Relaxed surfaces of Si2SeO3 (Ima2)

Miller indices refer to the conventional cell with roughly a = 12.5 Å, b = 7.3 Å, c = 5.0 Å. A slab's termination, or an adsorbate's site, needn't be the most stable one. Unless it was free, the lattice is the bulk crystal's, which may come from another functional.

A (100) slab (24 O, 8 Se and 16 Si atoms), relaxed in r2SCAN:
48
Lattice="4.9921 0 0 0 15.0832 0 0 0 25.9971" pbc="T T F"
Se 0.098 9.032 7.253
Se 2.594 9.823 7.253
O 1.298 1.624 8.073
O 3.794 2.147 8.073
Si 4.857 0.956 8.438
Si 2.361 2.815 8.438
Si 0.053 8.694 9.503
Si 2.549 10.16 9.503
O 4.669 7.185 9.942
O 2.173 11.669 9.942
O 4.737 0.522 10.014
O 2.241 3.249 10.014
O 1.49 9.096 10.116
O 3.986 9.758 10.116
O 1.512 5.642 10.99
O 4.008 13.212 10.99
O 4.005 4.891 11.094
O 1.509 13.964 11.094
Si 2.48 4.354 11.178
Si 4.988 6.171 11.175
Si 2.492 12.683 11.175
Si 4.976 14.5 11.178
Se 4.45 0.611 12.999
Se 1.954 3.159 12.999
Se 4.641 7.462 12.999
Se 2.145 11.392 12.999
Si 2.48 4.354 14.82
Si 4.988 6.171 14.822
Si 2.492 12.683 14.822
Si 4.976 14.5 14.82
O 4.005 4.891 14.903
O 1.509 13.964 14.903
O 1.512 5.642 15.007
O 4.008 13.212 15.007
O 1.49 9.096 15.881
O 3.986 9.758 15.881
O 4.737 0.522 15.983
O 2.241 3.249 15.983
O 4.669 7.185 16.055
O 2.173 11.669 16.055
Si 0.053 8.694 16.494
Si 2.549 10.16 16.494
Si 4.857 0.956 17.559
Si 2.361 2.815 17.559
O 1.298 1.624 17.924
O 3.794 2.147 17.924
Se 0.098 9.032 18.744
Se 2.594 9.823 18.744

A (110) slab (24 O, 8 Se and 16 Si atoms), relaxed in r2SCAN with the first 14 atoms held:
48
Lattice="7.5521 0 0 -3.2998 9.4231 0 0 0 26.6996" pbc="T T F"
O 1.765 1.641 11.438
O 0.115 6.353 11.438
Si 1.585 3.192 11.862
Si -0.065 7.903 11.862
Se 3.529 4.308 12.059
Se 1.879 9.02 12.059
O 0.967 3.275 13.35
O -0.683 7.987 13.35
Se 5.872 2.484 14.64
Se 4.222 7.196 14.64
Si 0.536 2.824 14.838
Si -1.114 7.536 14.838
O 1.362 1.5 15.261
O -0.288 6.211 15.261
O 3.308 6.889 6.996
Se 2.138 1.165 8.232
Se 0.521 5.875 8.209
Si 2.825 6.261 8.298
O 3.498 4.83 8.843
O 5.146 0.1 8.926
Si 4.172 1.334 8.98
O 4.764 2.666 9.555
O 3.045 7.223 9.678
Si 4.428 4.257 9.992
Si 2.811 8.739 10.034
O 7.451 0.232 10.119
O -1.706 4.969 10.17
Si -0.101 5.249 10.242
Si 1.456 0.499 10.344
O 0.578 3.864 10.799
O -1.075 8.592 10.794
O 0.866 3.964 15.917
O -0.72 8.718 15.889
Si 2.322 0.808 16.353
Si 0.563 5.478 16.461
O 2.023 6.208 16.516
O 3.678 1.612 16.594
Si 5.27 1.904 16.718
Si 3.608 6.346 16.652
O 4.427 5.046 17.034
O 5.93 0.425 17.141
Si 3.917 9.134 17.696
O 3.887 7.569 17.763
O 5.639 2.929 17.86
Si 5.22 4.462 18.407
Se 1.344 0.875 18.453
Se -0.308 5.628 18.491
O 4.467 4.578 19.726
